Cubic Cu5O8 from first principles

Cu5O8 was derived from Ni5O8 (F-43m; itself a constructed crystal) by replacing Ni by Cu.

Method
r2SCAN: meta-GGA DFT (our DFT code), gave the structure
PBEsol: plane-wave DFT (our DFT code), relaxed for itself
PET-OMat-S: machine-learned potential, relaxed for itself

Computing times, on virtual CPUs of a shared AMD EPYC server
Method | k-points | One run
r2SCAN (our DFT code) | 7×7×7 | 86 s on 1 CPU
r2SCAN (VASP) | 7×7×7 | not given
PBEsol (our DFT code) | 7×7×7 | 54 s on 1 CPU
r2SCAN+rVV10 (our DFT code) | 7×7×7 | 66 s on 1 CPU
MVS (VASP) | 7×7×7 | not given
PET-OMat-S | n/a | under 1 s on 1 CPU
PBEsol+DMFT (w2dynamics) | 12×12×12 | not given
One run is the wall time to compute the 13-atom cell from scratch, at fixed geometry with those k-points, plus any analysis of its bands, orbitals and charges, which differs between methods. DMFT's k-points and times are for primitive cells, which can have fewer atoms, and one run covers its bands and all the iterations of its loop.

r2SCAN tends to overstate a metal's moments. r2SCAN often misses the gap of magnetic compounds like this one. The density of states is a broadened average over interpolated bands, and can be 20% or more from the value at the Fermi level itself. Bulk Cu5O8 was computed with parallel spins. At its relaxed geometry under PBEsol, one antiparallel start ends within 15 meV per magnetic atom, so the true order is left open. That test may not hold for r2SCAN, which finds much larger moments.

Properties
Property | Method and value
Formation energy (eV/atom) | PBEsol gives −0.313
Spin moment per atom (μB) | PBEsol gives 0.36
Volume per atom (Å³) | PBEsol gives 10.45, PET-OMat-S gives 10.87
Bulk modulus (GPa) | PET-OMat-S gives 112
Density of states within 0.4 eV of E_F (states/eV per atom) | PBEsol gives 0.75

Local-orbital PBEsol in the program SIESTA disagrees on the spin moment per atom, giving 0.00 μB. The hybrid HSE06 in the program VASP has no result, as it failed a test of convergence. Dynamical mean-field theory (PBEsol+DMFT in w2dynamics; U = 9.4 eV and J = 0.98 eV on Cu d; a static U of 8 eV on O p) describes the paramagnet at 600 K. Such results depend on U and J, and some true Mott insulators stay metals. The paramagnet is a Fermi liquid. It has a mass enhancement of 1.6 and no large unscreened d moment.

Stability
At 0 K, PET-OMat-S finds no imaginary vibration at the zone centre.

Structure
data_Cu5O8
_symmetry_space_group_name_H-M 'F-43m'
_symmetry_Int_Tables_number 216
_cell_length_a 8.166
_cell_length_b 8.166
_cell_length_c 8.166
_cell_angle_alpha 90
_cell_angle_beta 90
_cell_angle_gamma 90
loop_
_atom_site_label
_atom_site_fract_x
_atom_site_fract_y
_atom_site_fract_z
O1 0.1341 0.1341 0.1341
O2 0.1114 0.1114 0.6114
Cu1 0 0 0
Cu2 0.1235 0.1235 0.3765